Relaxed point defects in Rh7B3 (P63mc)

Each is one defect in a periodic cell, named by the atoms that it adds and removes. Nearby atoms may have rearranged, and its site needn't be the most stable one. Unless it was free, the lattice is the bulk crystal's, which may come from another functional.

One interstitial S atom (B24Rh56S), relaxed in r2SCAN with the lattice free:
81
Lattice="-3.7526 6.4986 -4.8263 -11.256 -6.503 -0.0075 15.0083 26.0114 0.025" pbc="T T T"
Rh -12.668 2.987 -4.814
Rh -9.934 3.003 -4.778
Rh -7.473 7.133 -4.8
Rh -8.86 9.519 -4.804
Rh -6.112 9.521 -4.795
Rh -3.78 13.608 -4.809
Rh -5.15 15.995 -4.787
Rh -2.375 15.996 -4.799
Rh 0.047 20.128 -4.803
Rh 1.406 22.514 -4.776
Rh 3.714 26.611 -4.789
Rh -1.315 22.521 -4.749
Rh -9.892 5.731 -4.163
Rh -1.4 12.227 -4.163
Rh -0.011 14.633 -4.162
Rh -5.106 5.759 -4.119
Rh -3.75 8.143 -4.114
Rh -6.124 12.244 -4.114
Rh -2.296 18.733 -4.08
Rh 2.387 18.753 -4.109
Rh 3.761 21.131 -4.116
Rh 6.057 25.224 -4.061
Rh 1.381 25.267 -4.105
Rh 7.507 27.672 -3.982
B -0.036 10.613 -3.651
B -2.131 14.243 -3.699
B 2.116 14.26 -3.72
B -9.709 1.273 -3.579
B -5.864 7.782 -3.6
B -1.642 7.769 -3.596
B 3.759 17.089 -3.57
B 1.646 20.778 -3.593
B 5.868 20.762 -3.587
B 7.504 23.544 -3.559
B 11.29 30.113 -3.577
B 9.726 27.287 -3.54
Rh 3.78 15.211 -2.453
Rh -12.629 -2.916 -2.389
Rh -11.285 -0.543 -2.385
Rh -3.723 2.235 -2.417
Rh -8.89 3.583 -2.383
Rh -6.097 3.587 -2.369
Rh -7.448 5.952 -2.407
Rh -0.027 8.699 -2.441
Rh -5.135 10.071 -2.377
Rh -2.391 10.066 -2.385
Rh -3.796 12.452 -2.394
Rh -1.448 16.666 -2.385
Rh 1.468 16.703 -2.391
Rh 0.02 19.026 -2.368
Rh 7.473 21.704 -2.447
Rh 5.11 23.078 -2.364
Rh 1.533 13.804 -1.757
Rh -8.907 0.842 -1.718
Rh -6.118 0.863 -1.713
Rh -3.737 4.963 -1.716
Rh -5.116 7.335 -1.711
Rh -2.381 7.34 -1.7
Rh -0.013 11.326 -1.681
Rh -1.53 13.811 -1.737
Rh 3.782 17.98 -1.684
Rh 5.126 20.347 -1.692
Rh 2.398 20.377 -1.705
Rh 7.475 24.475 -1.696
B -11.254 -3.999 -1.184
B -9.647 -1.188 -1.228
B -7.509 2.508 -1.213
B -5.854 5.317 -1.179
B -1.637 5.31 -1.179
B -3.76 8.993 -1.185
B -2.177 11.781 -1.207
B 2.183 11.796 -1.209
S 0.023 15.478 -1.25
B 5.875 18.312 -1.166
B 1.645 18.405 -1.165
B 9.629 24.892 -1.193
B -0.005 13.001 -0.447
Rh -3.739 -2.075 -0.017
Rh -0.011 4.379 -0.01
Rh 3.769 10.889 -0.026
Rh 7.499 17.376 -0.003
